Relaxed structures: C2/m CuAl(11-2) on Fm-3m NdSe(100)

2 cells of CuAl(11-2) on 6 of NdSe(100), with [132] along [011]; the film is strained by +0.2% and −1.3% in the plane and +0.5% along its normal. The learned potential PET-MAD placed the film on the substrate, for up to three pairs of terminations. DFT then relaxed up to 6 Å on each side of the interface, with the rest of the substrate held and the rest of the film rigid, and the same atoms of each slab alone.

The interface (50 Al, 50 Cu, 24 Nd and 24 Se atoms), relaxed in r2SCAN+rVV10:
148
Lattice="8.4233 0 0 0 12.6349 0 0 0 38.4" pbc="T T F"
Se -0.001 0.007 7.546
Se 4.211 0.007 7.546
Se -0.001 4.219 7.546
Se 4.211 4.219 7.546
Se -0.001 8.431 7.546
Se 4.211 8.431 7.546
Nd 2.104 2.113 7.865
Nd 6.316 2.113 7.865
Nd 2.104 6.325 7.865
Nd 6.316 6.325 7.865
Nd 2.104 10.537 7.865
Nd 6.316 10.537 7.865
Nd 0 0.003 10.738
Nd 4.211 0.003 10.738
Nd 0 4.214 10.738
Nd 4.211 4.214 10.738
Nd 0 8.426 10.738
Nd 4.211 8.426 10.738
Se 2.106 2.109 10.778
Se 6.317 2.109 10.778
Se 2.106 6.321 10.778
Se 6.317 6.321 10.778
Se 2.106 10.533 10.778
Se 6.317 10.533 10.778
Nd 2.098 2.114 13.69
Nd 6.331 2.132 13.708
Nd 2.104 6.315 13.69
Nd 6.317 6.31 13.707
Nd 2.121 10.545 13.695
Nd 6.321 10.538 13.729
Se 0 0.008 13.842
Se 0.006 4.225 13.775
Se 4.209 4.213 13.822
Se 0.003 8.428 13.831
Se 4.218 8.429 13.831
Se 4.22 0.027 13.856
Se 2.02 2.166 16.633
Se 6.388 2.27 16.613
Se 2.099 6.242 16.602
Se 2.09 10.651 16.645
Se 6.345 6.266 16.685
Se 6.307 10.525 16.692
Nd 0.061 8.42 16.997
Nd 4.149 8.412 16.964
Nd 4.236 0.134 17.168
Nd 8.285 0.034 17.344
Nd 4.205 4.248 17.5
Nd 0.086 4.286 17.752
Cu 2.939 10.556 18.984
Al 1.965 1.834 19.361
Al 5.816 6.771 19.575
Cu 4.337 2.285 19.689
Cu 4.357 8.653 19.697
Al 6.714 9.392 19.673
Al 5.856 0.41 19.837
Cu 8.132 7.472 19.815
Al 1.929 8.46 19.759
Al 6.708 2.902 19.917
Cu 2.615 4.046 19.91
Cu 8.262 1.045 20.021
Cu 3.427 0.074 20.265
Cu 3.485 6.427 20.279
Al 1.113 5.687 20.404
Al 1.231 11.612 20.363
Cu 7.182 5.192 20.744
Al 4.711 10.695 20.826
Al 4.787 4.37 20.878
Cu 7.25 11.465 20.877
Cu 0.415 3.261 21.212
Cu 0.235 9.475 21.378
Cu 1.593 1.132 21.942
Al 4.102 1.827 22.089
Cu 1.569 7.47 22.054
Al 4.062 8.148 22.091
Al 7.53 1.164 22.327
Al 7.491 7.427 22.267
Cu 5.438 6.05 22.533
Cu 5.471 12.357 22.522
Al 2.939 5.565 22.578
Al 2.958 11.954 22.656
Cu 0.465 5.243 22.836
Cu 0.489 11.545 22.839
Al 6.846 3.839 22.868
Al 6.842 10.148 22.957
Al 1.859 3.088 23.351
Cu 4.379 3.871 23.447
Al 1.871 9.437 23.362
Cu 4.373 10.188 23.401
Cu 5.798 1.853 23.957
Cu 5.78 8.157 23.954
Al 1.228 0.59 24.532
Cu 7.153 6.14 24.507
Al 1.228 6.907 24.532
Cu 7.153 12.457 24.507
Al 4.677 6.157 24.92
Al 4.677 12.475 24.92
Cu 2.599 4.771 25.055
Cu 2.599 11.089 25.055
Al 0.112 4.356 25.211
Al 0.112 10.674 25.211
Cu 6.046 3.941 25.368
Cu 6.046 10.258 25.368
Al 3.968 2.554 25.502
Al 3.968 8.871 25.502
Al 7.419 1.805 25.892
Cu 1.502 2.577 25.915
Al 7.419 8.122 25.892
Cu 1.502 8.895 25.915
Cu 2.867 0.54 26.45
Cu 2.867 6.857 26.45
Cu 4.261 4.811 26.994
Cu 4.261 11.128 26.994
Al 6.747 5.602 27.062
Al 6.747 11.919 27.062
Cu 8.127 3.463 27.531
Al 1.811 4.854 27.479
Cu 8.127 9.781 27.531
Al 1.811 11.171 27.479
Al 5.658 3.058 27.749
Al 5.658 9.376 27.749
Cu 3.179 2.658 27.897
Cu 3.179 8.975 27.897
Al 1.114 1.252 28.042
Al 1.114 7.57 28.042
Al 4.521 0.516 28.331
Al 4.521 6.834 28.331
Cu 7.061 1.268 28.396
Cu 7.061 7.585 28.396
Cu 8.356 5.506 29.024
Cu 8.356 11.824 29.024
Cu 1.353 3.503 29.515
Cu 1.353 9.821 29.515
Al 4.062 4.249 29.661
Al 4.062 10.566 29.661
Al 7.312 3.469 30.005
Al 7.312 9.786 30.005
Cu 5.271 2.109 30.085
Cu 5.271 8.426 30.085
Cu 0.278 1.374 30.353
Cu 0.278 7.692 30.353
Al 2.803 1.914 30.462
Al 1.867 5.728 30.472
Al 6.52 6.209 30.453
Al 2.803 8.232 30.462
Al 1.867 12.045 30.472
Al 6.52 12.527 30.453
Cu 4.173 0.014 30.802
Cu 4.173 6.331 30.802

The strained slab of C2/m CuAl(11-2) alone (50 Al and 50 Cu atoms), relaxed in r2SCAN+rVV10:
100
Lattice="8.4233 0 0 0 12.6349 0 0 0 25.6" pbc="T T F"
Cu 3.008 10.614 6.984
Al 1.838 1.973 7.261
Cu 4.312 2.347 7.431
Al 1.932 8.516 7.41
Cu 4.384 8.679 7.352
Al 6.772 2.942 7.57
Al 6.801 9.311 7.56
Al 5.763 0.456 7.66
Al 5.819 6.842 7.677
Cu 8.152 0.985 7.756
Cu 8.236 7.35 7.77
Cu 3.386 0.142 8.049
Al 1.205 5.377 8.083
Cu 3.397 6.521 8.081
Al 1.173 11.666 8.081
Al 4.842 4.509 8.435
Cu 7.25 5.178 8.612
Al 4.775 10.711 8.616
Cu 7.215 11.482 8.652
Cu 2.695 3.619 8.847
Cu 0.272 3.178 9.071
Cu 0.279 9.496 9.12
Cu 1.567 1.123 9.732
Cu 1.575 7.456 9.739
Al 4.114 1.772 9.846
Al 4.092 8.174 9.796
Al 7.515 1.144 10.117
Al 7.514 7.452 10.117
Cu 5.463 6.043 10.323
Cu 5.468 12.351 10.33
Al 2.964 5.638 10.407
Al 2.94 11.925 10.394
Cu 0.468 5.253 10.612
Cu 0.478 11.545 10.607
Al 6.836 3.838 10.688
Al 6.841 10.137 10.715
Cu 4.354 3.849 11.129
Al 1.865 9.416 11.126
Al 1.821 3.075 11.171
Cu 4.36 10.178 11.163
Cu 5.766 1.854 11.733
Cu 5.763 8.163 11.736
Al 1.213 0.587 12.304
Cu 7.138 6.137 12.279
Al 1.213 6.904 12.304
Cu 7.138 12.454 12.279
Al 4.662 6.155 12.691
Al 4.662 12.472 12.691
Cu 2.584 4.768 12.826
Cu 2.584 11.086 12.826
Al 0.097 4.354 12.983
Al 0.097 10.671 12.983
Cu 6.031 3.938 13.14
Cu 6.031 10.255 13.14
Al 3.953 2.551 13.274
Al 3.953 8.868 13.274
Al 7.404 1.802 13.664
Cu 1.487 2.575 13.686
Al 7.404 8.12 13.664
Cu 1.487 8.892 13.686
Cu 2.852 0.537 14.222
Cu 2.852 6.855 14.222
Cu 4.246 4.808 14.765
Al 6.732 5.599 14.834
Cu 4.246 11.125 14.765
Al 6.732 11.917 14.834
Cu 8.112 3.461 15.303
Al 1.796 4.851 15.251
Cu 8.112 9.778 15.303
Al 1.796 11.168 15.251
Al 5.643 3.055 15.521
Al 5.643 9.373 15.521
Cu 3.164 2.655 15.668
Cu 3.164 8.973 15.668
Al 1.099 1.25 15.814
Al 1.099 7.567 15.814
Al 4.506 0.514 16.102
Al 4.506 6.831 16.102
Cu 7.046 1.265 16.168
Cu 7.046 7.583 16.168
Cu 8.341 5.504 16.796
Cu 8.341 11.821 16.796
Cu 1.338 3.501 17.286
Cu 1.338 9.818 17.286
Al 4.047 4.246 17.433
Al 4.047 10.564 17.433
Al 7.296 3.466 17.776
Al 7.296 9.783 17.776
Cu 5.256 2.106 17.857
Cu 5.256 8.423 17.857
Cu 0.263 1.372 18.125
Cu 0.263 7.689 18.125
Al 2.788 1.911 18.234
Al 1.852 5.725 18.243
Al 6.505 6.207 18.224
Al 2.788 8.229 18.234
Al 1.852 12.043 18.243
Al 6.505 12.524 18.224
Cu 4.158 0.011 18.574
Cu 4.158 6.328 18.574

The interface (50 Al, 50 Cu, 24 Nd and 24 Se atoms), relaxed in r2SCAN+rVV10:
148
Lattice="8.4233 0 0 0 12.6349 0 0 0 38.4" pbc="T T F"
Se -0.001 0.007 7.378
Se 4.211 0.007 7.378
Se -0.001 4.219 7.378
Se 4.211 4.219 7.378
Se -0.001 8.431 7.378
Se 4.211 8.431 7.378
Nd 2.104 2.113 7.697
Nd 6.316 2.113 7.697
Nd 2.104 6.325 7.697
Nd 6.316 6.325 7.697
Nd 2.104 10.537 7.697
Nd 6.316 10.537 7.697
Nd 0 0.003 10.57
Nd 4.211 0.003 10.57
Se 2.106 2.109 10.61
Se 6.317 2.109 10.61
Nd 0 4.214 10.57
Nd 4.211 4.214 10.57
Se 2.106 6.321 10.61
Se 6.317 6.321 10.61
Nd 0 8.426 10.57
Nd 4.211 8.426 10.57
Se 2.106 10.533 10.61
Se 6.317 10.533 10.61
Nd 2.127 2.074 13.536
Nd 6.33 2.088 13.516
Nd 2.127 6.31 13.538
Nd 6.322 6.309 13.539
Nd 2.117 10.53 13.535
Nd 6.338 10.524 13.522
Se 0.022 4.198 13.618
Se 0.014 12.623 13.614
Se 4.232 12.617 13.623
Se 4.223 4.193 13.696
Se 0.011 8.413 13.688
Se 4.226 8.426 13.671
Se 6.4 1.986 16.394
Se 2.123 10.653 16.448
Se 2.135 1.989 16.458
Se 2.132 6.289 16.472
Se 6.308 6.343 16.483
Se 6.303 10.564 16.465
Nd 0.002 4.198 16.713
Nd 0.037 8.432 16.965
Nd 4.161 8.442 16.983
Nd 4.329 4.116 17.078
Nd 4.296 0.082 17.34
Nd 8.389 12.574 17.513
Cu 0.671 3.69 19.375
Al 6.684 3.654 19.403
Cu 0.703 10.104 19.364
Al 6.702 10.149 19.397
Al 2.162 1.783 19.488
Cu 4.578 2.362 19.642
Al 3.142 10.601 19.601
Al 2.108 8.16 19.675
Cu 4.727 8.674 19.756
Al 2.907 4.278 19.894
Al 6.127 0.306 20.042
Al 6.093 6.569 20.03
Cu 8.04 7.998 19.997
Cu 8.201 1.574 20.096
Al 0.767 5.849 20.365
Cu 3.612 0.208 20.535
Cu 3.614 6.542 20.528
Al 1.051 12.12 20.559
Cu 5.046 4.547 21.061
Cu 5.069 10.88 21.142
Cu 6.337 2.493 21.664
Cu 6.338 8.84 21.73
Al 0.528 3.264 21.78
Al 0.477 9.539 21.797
Al 3.851 2.478 22.033
Al 3.832 8.825 22.056
Cu 1.796 7.389 22.225
Cu 1.822 1.078 22.275
Al 7.749 0.715 22.403
Al 7.731 7.037 22.39
Cu 5.253 6.614 22.549
Cu 5.283 0.292 22.555
Al 3.176 5.232 22.663
Al 3.186 11.538 22.663
Al 6.659 4.487 23.056
Cu 0.71 5.261 23.14
Al 6.674 10.792 23.116
Cu 0.723 11.55 23.146
Cu 2.142 3.227 23.707
Cu 2.137 9.54 23.712
Cu 3.508 1.2 24.223
Al 5.992 1.995 24.227
Cu 3.501 7.516 24.225
Al 5.982 8.297 24.25
Al 1.041 1.215 24.667
Al 1.041 7.532 24.667
Cu 7.386 6.146 24.802
Cu 7.386 12.464 24.802
Al 4.898 5.732 24.959
Al 4.898 12.049 24.959
Cu 2.409 5.316 25.116
Cu 2.409 11.633 25.116
Al 0.331 3.929 25.25
Al 0.331 10.246 25.25
Al 3.782 3.18 25.639
Al 3.782 9.497 25.639
Cu 6.28 3.948 25.664
Cu 6.28 10.265 25.664
Cu 7.66 1.912 26.198
Cu 7.66 8.23 26.198
Cu 0.629 6.19 26.74
Cu 0.629 12.507 26.74
Al 3.114 0.671 26.801
Al 3.114 6.988 26.801
Al 6.583 6.224 27.208
Al 6.583 12.541 27.208
Cu 4.48 4.833 27.3
Cu 4.48 11.151 27.3
Al 2.031 4.447 27.521
Al 2.031 10.765 27.521
Cu 7.961 3.996 27.612
Cu 7.961 10.313 27.612
Al 5.881 2.606 27.763
Al 5.881 8.924 27.763
Al 0.912 1.892 28.107
Al 0.912 8.209 28.107
Cu 3.408 2.633 28.188
Cu 3.408 8.95 28.188
Cu 4.708 0.558 28.755
Cu 4.708 6.875 28.755
Cu 6.165 4.866 29.247
Cu 6.165 11.184 29.247
Al 0.213 5.65 29.274
Al 0.213 11.968 29.274
Al 3.783 4.766 29.823
Al 3.783 11.083 29.823
Cu 1.613 3.525 29.85
Cu 1.613 9.842 29.85
Cu 5.153 2.718 30.101
Cu 5.153 9.035 30.101
Al 7.611 3.255 30.198
Al 7.611 9.573 30.198
Al 6.614 0.771 30.269
Al 6.614 7.088 30.269
Al 3.027 1.432 30.41
Al 3.027 7.749 30.41
Cu 0.574 1.359 30.559
Cu 0.574 7.676 30.559
Cu 1.912 5.69 30.972
Cu 1.912 12.007 30.972

The strained slab of C2/m CuAl(11-2) alone (50 Al and 50 Cu atoms), relaxed in r2SCAN+rVV10:
100
Lattice="8.4233 0 0 0 12.6349 0 0 0 25.6" pbc="T T F"
Cu 0.817 3.708 6.992
Cu 0.816 10.025 6.992
Al 2.197 1.804 7.292
Al 6.869 3.832 7.261
Al 3.13 4.328 7.298
Al 2.197 8.123 7.291
Al 6.868 10.148 7.261
Al 3.129 10.646 7.299
Cu 4.723 2.337 7.42
Cu 4.722 8.655 7.42
Cu 8.138 1.638 7.671
Cu 8.139 7.955 7.672
Al 6.143 0.24 7.766
Al 6.142 6.558 7.765
Al 0.906 5.825 8.063
Al 0.904 12.142 8.063
Cu 3.662 0.229 8.26
Cu 3.661 6.546 8.259
Cu 5.058 4.531 8.748
Cu 5.057 10.849 8.748
Cu 6.353 2.47 9.366
Al 0.511 3.227 9.41
Cu 6.353 8.787 9.366
Al 0.51 9.544 9.41
Al 3.87 2.489 9.717
Al 3.87 8.806 9.717
Cu 1.835 1.068 9.89
Cu 1.834 7.386 9.89
Al 7.779 0.699 10.028
Al 7.779 7.015 10.028
Cu 5.3 0.275 10.244
Cu 5.3 6.592 10.244
Al 3.196 5.205 10.305
Al 3.196 11.522 10.305
Al 6.691 4.462 10.709
Al 6.691 10.78 10.709
Cu 0.74 5.227 10.762
Cu 0.74 11.545 10.762
Cu 2.148 3.207 11.349
Cu 2.147 9.525 11.349
Cu 3.511 1.175 11.873
Al 6.003 1.966 11.898
Cu 3.512 7.493 11.873
Al 6.003 8.283 11.897
Al 1.051 1.193 12.299
Al 1.051 7.51 12.299
Cu 7.397 6.124 12.434
Cu 7.397 12.442 12.434
Al 4.909 5.71 12.591
Al 4.909 12.027 12.591
Cu 2.42 5.294 12.748
Cu 2.42 11.611 12.748
Al 0.342 3.907 12.882
Al 0.342 10.224 12.882
Al 3.793 3.158 13.271
Cu 6.291 3.926 13.296
Al 3.793 9.475 13.271
Cu 6.291 10.243 13.296
Cu 7.671 1.89 13.83
Cu 7.671 8.208 13.83
Al 3.124 0.648 14.432
Cu 0.639 6.168 14.372
Al 3.124 6.966 14.432
Cu 0.639 12.485 14.372
Al 6.594 6.202 14.84
Al 6.594 12.519 14.84
Cu 4.491 4.811 14.932
Cu 4.491 11.129 14.932
Cu 7.972 3.974 15.244
Al 2.042 4.425 15.153
Cu 7.972 10.291 15.244
Al 2.042 10.743 15.153
Al 5.891 2.584 15.395
Al 5.891 8.902 15.395
Al 0.922 1.87 15.739
Al 0.922 8.187 15.739
Cu 3.418 2.611 15.82
Cu 3.418 8.928 15.82
Cu 4.719 0.536 16.387
Cu 4.719 6.853 16.387
Cu 6.176 4.844 16.879
Al 0.223 5.628 16.906
Cu 6.176 11.162 16.879
Al 0.223 11.946 16.906
Cu 1.624 3.502 17.482
Al 3.794 4.744 17.455
Cu 1.624 9.82 17.482
Al 3.794 11.061 17.455
Cu 5.164 2.695 17.733
Cu 5.164 9.013 17.733
Al 7.621 3.233 17.83
Al 7.621 9.55 17.83
Al 6.625 0.749 17.901
Al 6.625 7.066 17.901
Al 3.038 1.41 18.041
Al 3.038 7.727 18.041
Cu 0.585 1.337 18.191
Cu 0.585 7.654 18.191
Cu 1.923 5.668 18.604
Cu 1.923 11.985 18.604

The interface (50 Al, 50 Cu, 24 Nd and 24 Se atoms), relaxed in r2SCAN+rVV10:
148
Lattice="8.4233 0 0 0 12.6349 0 0 0 38.4" pbc="T T F"
Se -0.001 0.007 7.58
Se 4.211 0.007 7.58
Se -0.001 4.219 7.58
Se 4.211 4.219 7.58
Se -0.001 8.431 7.58
Se 4.211 8.431 7.58
Nd 2.104 2.113 7.899
Nd 6.316 2.113 7.899
Nd 2.104 6.325 7.899
Nd 6.316 6.325 7.899
Nd 2.104 10.537 7.899
Nd 6.316 10.537 7.899
Nd 0 0.003 10.773
Nd 4.211 0.003 10.773
Se 2.106 2.109 10.813
Se 6.317 2.109 10.813
Nd 0 4.214 10.773
Nd 4.211 4.214 10.773
Se 2.106 6.321 10.813
Se 6.317 6.321 10.813
Nd 0 8.426 10.773
Nd 4.211 8.426 10.773
Se 2.106 10.533 10.813
Se 6.317 10.533 10.813
Nd 6.31 2.113 13.701
Nd 2.133 10.526 13.742
Nd 6.294 10.504 13.726
Se 4.217 0.005 13.79
Nd 2.103 2.095 13.774
Nd 2.094 6.313 13.757
Nd 6.33 6.321 13.77
Se 4.208 8.399 13.826
Se 4.201 4.215 13.855
Se 8.42 4.205 13.913
Se 0.008 8.435 13.891
Se 8.417 12.614 13.863
Se 6.233 1.991 16.58
Se 6.216 10.494 16.638
Se 2.29 10.596 16.63
Se 2.038 6.294 16.712
Se 6.234 6.389 16.722
Se 2.097 2.049 16.782
Nd 4.15 4.203 17.026
Nd 0.056 12.53 17.021
Nd 0.096 8.536 17.14
Nd 8.262 4.212 17.235
Nd 4.014 8.36 17.642
Nd 4.406 12.609 17.989
Cu 5.957 2.759 18.799
Cu 6.304 9.512 18.88
Cu 7.213 6.976 19.237
Cu 7.21 0.69 19.422
Al 1.699 9.278 19.843
Cu 0.152 11.222 19.785
Cu 0.193 4.998 19.888
Al 2.647 5.605 19.862
Al 6.153 4.891 20
Al 1.613 3.095 20.129
Cu 4.041 3.577 20.144
Cu 4.165 9.993 20.204
Al 2.464 11.796 20.261
Al 6.257 11.389 20.389
Cu 7.645 2.793 20.625
Al 5.49 7.857 20.676
Cu 7.758 9.036 20.693
Al 5.411 1.511 20.799
Al 0.48 0.644 21.146
Cu 2.979 1.42 21.133
Al 0.587 6.959 21.102
Cu 3.059 7.742 21.103
Cu 4.466 5.721 21.674
Cu 4.412 12.048 21.801
Cu 5.765 3.691 22.26
Al 8.305 4.479 22.313
Cu 5.766 9.969 22.336
Al 8.39 10.779 22.314
Al 3.29 3.683 22.58
Al 3.268 9.964 22.566
Cu 1.216 2.325 22.821
Cu 1.231 8.612 22.791
Al 7.17 1.895 22.961
Al 7.182 8.172 22.959
Cu 4.709 7.774 23.139
Al 2.556 0.1 23.241
Cu 4.672 1.483 23.178
Al 2.622 6.42 23.237
Al 6.091 5.639 23.68
Cu 0.173 6.433 23.735
Al 6.121 11.956 23.683
Cu 0.143 0.126 23.753
Cu 1.564 4.404 24.241
Cu 1.555 10.705 24.26
Cu 2.936 2.378 24.825
Al 5.434 3.146 24.849
Cu 2.936 8.695 24.825
Al 5.434 9.463 24.849
Al 0.459 2.396 25.237
Al 0.459 8.713 25.237
Cu 6.805 1.009 25.372
Cu 6.805 7.327 25.372
Al 4.317 0.595 25.529
Al 4.317 6.912 25.529
Cu 1.828 0.179 25.686
Cu 1.828 6.497 25.686
Al 8.173 5.109 25.82
Al 8.173 11.427 25.82
Al 3.226 4.339 26.191
Cu 5.71 5.128 26.233
Al 3.226 10.656 26.191
Cu 5.71 11.446 26.233
Cu 7.079 3.09 26.742
Cu 7.079 9.408 26.742
Cu 0.05 1.038 27.311
Cu 0.05 7.356 27.311
Al 2.494 1.852 27.4
Al 2.494 8.169 27.4
Al 6.024 1.079 27.793
Cu 3.91 6.02 27.836
Al 6.024 7.397 27.793
Cu 3.91 12.338 27.836
Al 1.434 5.553 28.018
Al 1.434 11.87 28.018
Cu 7.394 5.211 28.22
Cu 7.394 11.528 28.22
Al 5.352 3.797 28.368
Al 5.352 10.115 28.368
Cu 2.897 3.843 28.742
Cu 2.897 10.16 28.742
Al 8.419 2.961 28.837
Al 8.419 9.278 28.837
Cu 4.138 1.739 29.337
Cu 4.138 8.056 29.337
Cu 5.558 6.049 29.844
Cu 5.558 12.366 29.844
Al 8.316 0.464 30
Al 8.316 6.782 30
Cu 1.043 4.591 30.33
Al 3.074 6.004 30.309
Cu 1.043 10.908 30.33
Al 3.074 12.322 30.309
Al 2.052 2.282 30.484
Al 2.052 8.6 30.484
Al 6.202 1.99 30.617
Al 6.202 8.308 30.617
Cu 4.543 3.912 30.695
Cu 4.543 10.229 30.695
Al 7.062 4.435 30.797
Al 7.062 10.752 30.797

The strained slab of C2/m CuAl(11-2) alone (50 Al and 50 Cu atoms), relaxed in r2SCAN+rVV10:
100
Lattice="8.4233 0 0 0 12.6349 0 0 0 25.6" pbc="T T F"
Cu 5.989 2.846 6.823
Cu 5.993 9.165 6.825
Cu 7.28 0.695 7.326
Cu 7.281 7.012 7.327
Cu 0.135 4.946 7.832
Cu 0.134 11.263 7.832
Al 6.081 4.998 7.922
Al 6.08 11.316 7.921
Al 2.576 5.534 8.044
Al 2.576 11.851 8.045
Al 1.588 3.046 8.147
Al 1.589 9.363 8.147
Cu 4.046 3.553 8.188
Cu 4.047 9.871 8.187
Al 5.399 1.416 8.644
Cu 7.619 2.768 8.585
Al 5.4 7.733 8.643
Cu 7.62 9.085 8.587
Al 0.53 0.649 9.095
Cu 2.993 1.411 9.149
Al 0.53 6.966 9.095
Cu 2.993 7.729 9.149
Cu 4.425 5.699 9.667
Cu 4.425 12.016 9.667
Cu 5.766 3.668 10.188
Cu 5.766 9.986 10.187
Al 8.283 4.429 10.269
Al 8.283 10.747 10.269
Al 3.282 3.66 10.572
Al 3.282 9.977 10.572
Cu 1.215 2.296 10.805
Cu 1.215 8.614 10.805
Al 7.151 1.862 10.896
Al 7.15 8.179 10.896
Cu 4.682 1.456 11.107
Cu 4.682 7.774 11.107
Al 2.591 0.06 11.207
Al 2.591 6.378 11.207
Al 6.065 5.625 11.614
Al 6.065 11.942 11.614
Cu 0.133 0.093 11.666
Cu 0.133 6.41 11.666
Cu 1.533 4.382 12.214
Cu 1.532 10.7 12.214
Cu 2.91 2.361 12.769
Al 5.409 3.128 12.794
Cu 2.91 8.678 12.769
Al 5.409 9.446 12.794
Al 0.434 2.378 13.181
Al 0.434 8.696 13.181
Cu 6.78 0.992 13.316
Cu 6.78 7.31 13.316
Al 4.292 0.578 13.473
Al 4.292 6.895 13.473
Cu 1.803 0.162 13.63
Cu 1.803 6.479 13.63
Al 8.148 5.092 13.764
Al 8.148 11.41 13.764
Al 3.2 4.322 14.135
Al 3.2 10.639 14.135
Cu 5.685 5.111 14.177
Cu 5.685 11.428 14.177
Cu 7.053 3.073 14.686
Cu 7.053 9.39 14.686
Cu 0.025 1.021 15.256
Al 2.469 1.834 15.344
Cu 0.025 7.338 15.256
Al 2.469 8.152 15.344
Al 5.999 1.062 15.738
Al 5.999 7.38 15.738
Cu 3.885 6.003 15.781
Cu 3.885 12.32 15.781
Al 1.409 5.536 15.963
Al 1.409 11.853 15.963
Cu 7.369 5.194 16.165
Cu 7.369 11.511 16.165
Al 5.327 3.78 16.312
Al 5.327 10.098 16.312
Cu 2.872 3.826 16.686
Cu 2.872 10.143 16.686
Al 8.394 2.944 16.781
Al 8.394 9.261 16.781
Cu 4.112 1.722 17.281
Cu 4.112 8.039 17.281
Cu 5.533 6.031 17.788
Cu 5.533 12.349 17.788
Al 8.291 0.447 17.944
Al 8.291 6.764 17.944
Cu 1.018 4.574 18.274
Al 3.049 5.987 18.253
Cu 1.018 10.891 18.274
Al 3.049 12.304 18.253
Al 2.027 2.265 18.429
Al 2.027 8.583 18.429
Al 6.177 1.973 18.561
Cu 4.518 3.894 18.639
Al 6.177 8.291 18.561
Cu 4.518 10.212 18.639
Al 7.037 4.417 18.741
Al 7.037 10.735 18.741
